Relaxed structures from a DFT study of Y on Mo's site at the 1/2⟨111⟩ screw dislocation in Mo (Im-3m)

They can include metastable forms and reference structures, such as a clean host or a free molecule. Learned potentials proposed many of the starting structures, and made any amorphous part.

The defect in the perfect supercell (Mo215Y), relaxed in PBEsol with the first 36 atoms held:
216
Lattice="20.444 0 -0.9035 11.4997 19.9182 0 0 0 8.1315" pbc="T T T"
Mo 7.667 8.853 0
Mo 11.5 11.066 0
Mo 23 13.279 0
Mo 19.166 15.492 0
Mo 10.222 8.853 0.904
Mo 6.389 11.066 0.904
Mo 17.889 13.279 0.904
Mo 21.722 15.492 0.904
Mo 8.944 6.639 1.807
Mo 8.944 11.066 1.807
Mo 20.444 13.279 1.807
Mo 20.444 17.705 1.807
Mo 7.667 8.853 2.711
Mo 11.5 11.066 2.711
Mo 23 13.279 2.711
Mo 19.166 15.492 2.711
Mo 10.222 8.853 3.614
Mo 6.389 11.066 3.614
Mo 17.889 13.279 3.614
Mo 21.722 15.492 3.614
Mo 8.944 6.639 4.518
Mo 8.944 11.066 4.518
Mo 20.444 13.279 4.518
Mo 20.444 17.705 4.518
Mo 7.667 8.853 5.421
Mo 11.5 11.066 5.421
Mo 23 13.279 5.421
Mo 19.166 15.492 5.421
Mo 10.222 8.853 6.325
Mo 6.389 11.066 6.325
Mo 17.889 13.279 6.325
Mo 21.722 15.492 6.325
Mo 8.944 6.639 7.228
Mo 8.944 11.066 7.228
Mo 20.444 13.279 7.228
Mo 20.444 17.705 7.228
Mo 7.669 0 0.001
Mo 3.852 2.213 -0.009
Mo 11.498 2.213 -0.001
Y 19.166 2.213 0
Mo 7.668 4.427 0.001
Mo 15.319 4.434 0.001
Mo 3.838 6.644 0.001
Mo 11.496 6.642 0
Mo 19.167 6.655 0.001
Mo 15.332 8.856 0.002
Mo 23.001 8.856 -0.001
Mo 19.166 11.07 0
Mo 7.665 13.276 0
Mo 15.335 13.276 0
Mo 11.501 15.487 0.001
Mo 26.831 15.489 0.001
Mo 15.337 17.702 0.001
Mo 22.996 17.703 0
Mo 26.819 19.91 0.001
Mo 10.22 -0.001 0.903
Mo 6.39 2.214 0.905
Mo 14.037 2.213 0.913
Mo 2.57 4.435 0.903
Mo 10.22 4.427 0.903
Mo 17.851 4.489 0.929
Mo 6.392 6.642 0.904
Mo 14.051 6.643 0.903
Mo 21.731 6.656 0.911
Mo 17.888 8.858 0.902
Mo 14.053 11.069 0.904
Mo 21.723 11.069 0.904
Mo 10.222 13.275 0.904
Mo 25.554 13.276 0.903
Mo 14.057 15.489 0.902
Mo 10.222 17.69 0.903
Mo 17.892 17.703 0.904
Mo 25.551 17.701 0.903
Mo 14.069 19.911 0.903
Mo 29.351 19.855 0.93
Mo 1.351 2.215 1.832
Mo 8.946 2.213 1.807
Mo 16.579 2.212 1.829
Mo 5.114 4.429 1.806
Mo 12.769 4.429 1.809
Mo 20.462 4.455 1.828
Mo 16.611 6.64 1.802
Mo 5.113 8.856 1.808
Mo 12.774 8.855 1.806
Mo 20.446 8.862 1.809
Mo 16.611 11.069 1.806
Mo 24.279 11.068 1.808
Mo 12.779 13.276 1.807
Mo 8.944 15.487 1.806
Mo 16.613 15.49 1.807
Mo 24.275 15.49 1.806
Mo 12.787 17.689 1.815
Mo 28.11 17.703 1.802
Mo 16.614 19.916 1.805
Mo 24.27 19.915 1.809
Mo 7.67 0 2.71
Mo 3.832 2.214 2.705
Mo 11.492 2.213 2.711
Mo 7.669 4.427 2.71
Mo 15.314 4.431 2.718
Mo 3.839 6.646 2.712
Mo 11.497 6.641 2.711
Mo 19.172 6.659 2.717
Mo 15.328 8.862 2.711
Mo 23.003 8.859 2.711
Mo 19.167 11.068 2.711
Mo 7.667 13.276 2.709
Mo 15.334 13.279 2.711
Mo 11.501 15.485 2.712
Mo 26.828 15.482 2.71
Mo 15.339 17.7 2.712
Mo 22.997 17.703 2.711
Mo 11.515 19.89 2.732
Mo 26.814 19.913 2.717
Mo 19.164 2.213 2.786
Mo 6.397 2.213 3.614
Mo 14.044 2.213 3.621
Mo 2.568 4.441 3.62
Mo 10.218 4.428 3.614
Mo 17.878 4.446 3.616
Mo 6.391 6.642 3.615
Mo 14.052 6.646 3.611
Mo 21.729 6.653 3.621
Mo 17.885 8.858 3.611
Mo 14.055 11.067 3.614
Mo 21.723 11.071 3.614
Mo 10.221 13.276 3.615
Mo 25.555 13.279 3.613
Mo 14.059 15.486 3.615
Mo 10.227 17.686 3.621
Mo 17.891 17.704 3.615
Mo 25.551 17.698 3.611
Mo 14.067 19.905 3.62
Mo 21.719 19.916 3.614
Mo 29.377 19.899 3.616
Mo 5.118 0.001 4.514
Mo 12.771 0 4.521
Mo 1.299 2.214 4.518
Mo 8.944 2.213 4.518
Mo 16.589 2.213 4.518
Mo 5.117 4.426 4.514
Mo 12.771 4.426 4.521
Mo 20.455 4.446 4.516
Mo 16.604 6.651 4.511
Mo 5.115 8.856 4.518
Mo 12.773 8.856 4.519
Mo 20.448 8.859 4.522
Mo 16.611 11.07 4.518
Mo 24.278 11.066 4.519
Mo 12.777 13.275 4.518
Mo 8.94 15.486 4.513
Mo 16.615 15.489 4.517
Mo 24.274 15.489 4.518
Mo 12.784 17.694 4.524
Mo 28.103 17.692 4.511
Mo 19.168 2.214 5.346
Mo 7.671 -0.001 5.422
Mo 3.845 2.214 5.415
Mo 11.491 2.213 5.421
Mo 7.67 4.428 5.422
Mo 15.321 4.44 5.416
Mo 3.837 6.647 5.425
Mo 11.497 6.641 5.421
Mo 19.162 6.659 5.415
Mo 15.329 8.859 5.421
Mo 23.005 8.863 5.422
Mo 19.168 11.069 5.42
Mo 7.666 13.274 5.421
Mo 15.333 13.277 5.421
Mo 11.503 15.487 5.425
Mo 26.83 15.486 5.42
Mo 15.336 17.699 5.425
Mo 22.997 17.703 5.421
Mo 11.51 19.899 5.42
Mo 26.821 19.904 5.415
Mo 10.219 0 6.325
Mo 6.397 2.213 6.324
Mo 14.056 2.213 6.331
Mo 2.574 4.432 6.318
Mo 10.219 4.427 6.325
Mo 17.873 4.455 6.303
Mo 6.391 6.642 6.324
Mo 14.049 6.645 6.324
Mo 21.723 6.642 6.33
Mo 17.888 8.859 6.323
Mo 14.055 11.066 6.324
Mo 21.722 11.069 6.327
Mo 10.221 13.277 6.324
Mo 25.554 13.277 6.324
Mo 14.061 15.483 6.325
Mo 10.216 17.686 6.319
Mo 17.891 17.703 6.324
Mo 25.55 17.699 6.324
Mo 14.075 19.914 6.317
Mo 29.371 19.89 6.304
Mo 1.31 2.214 7.207
Mo 8.943 2.213 7.229
Mo 16.538 2.212 7.204
Mo 5.118 4.429 7.226
Mo 12.774 4.429 7.23
Mo 20.482 4.49 7.202
Mo 16.601 6.656 7.221
Mo 5.114 8.855 7.23
Mo 12.775 8.855 7.229
Mo 20.445 8.858 7.23
Mo 16.61 11.069 7.228
Mo 24.279 11.069 7.229
Mo 12.778 13.276 7.229
Mo 8.943 15.483 7.227
Mo 16.614 15.489 7.229
Mo 24.275 15.489 7.228
Mo 12.777 17.705 7.234
Mo 28.102 17.689 7.221
Mo 16.619 19.916 7.226
Mo 24.274 19.915 7.23
Mo 11.537 19.855 8.106
